Relaxed structures: F-43m InAs(110) on P42/nmc HfO2(100)

2 cells of InAs(110) on 3 of HfO2(100), with [001] along [011]; the film is strained by +3.7% and +1.4% in the plane and −1.7% along its normal. The learned potential PET-MAD placed the film on the substrate, for up to three pairs of terminations. DFT then relaxed up to 6 Å on each side of the interface, with the rest of the substrate held and the rest of the film rigid, and the same atoms of each slab alone.

The strained slab of F-43m InAs(110) alone (22 As and 22 In atoms), relaxed in r2SCAN+rVV10:
44
Lattice="3.5642 5.1523 0 -7.1284 5.1523 0 0 0 35.84" pbc="T T F"
As -0.352 3.395 7.139
As -3.915 5.97 7.14
In 2.17 3.139 7.853
In -1.394 5.716 7.854
In -1.146 2.213 9.386
In -4.71 4.79 9.387
As 3.322 4.836 9.477
As -0.244 7.414 9.477
As -0.269 3.514 11.556
In 2.407 3.485 11.606
As -3.832 6.091 11.556
In -1.158 6.06 11.605
In -1.152 2.213 13.687
In -4.716 4.789 13.687
As 3.311 4.825 13.687
As -0.253 7.401 13.687
As -0.253 3.537 15.802
In 2.413 3.501 15.802
As -3.817 6.113 15.802
In -1.152 6.077 15.802
In -1.152 2.213 17.917
In -4.716 4.789 17.917
As 3.311 4.825 17.917
As -0.253 7.401 17.917
As -0.253 3.537 20.032
In 2.413 3.501 20.032
As -3.817 6.113 20.032
In -1.152 6.077 20.032
In -1.152 2.213 22.147
In -4.716 4.789 22.147
As 3.311 4.825 22.148
As -0.253 7.401 22.148
In 2.402 3.487 24.23
In -1.163 6.063 24.23
As -0.275 3.514 24.285
As -3.839 6.09 24.285
As 3.311 4.841 26.357
As -0.253 7.417 26.357
In -1.157 2.216 26.456
In -4.721 4.793 26.456
In 2.168 3.138 27.98
In -1.396 5.714 27.98
As -0.356 3.397 28.701
As -3.92 5.973 28.701
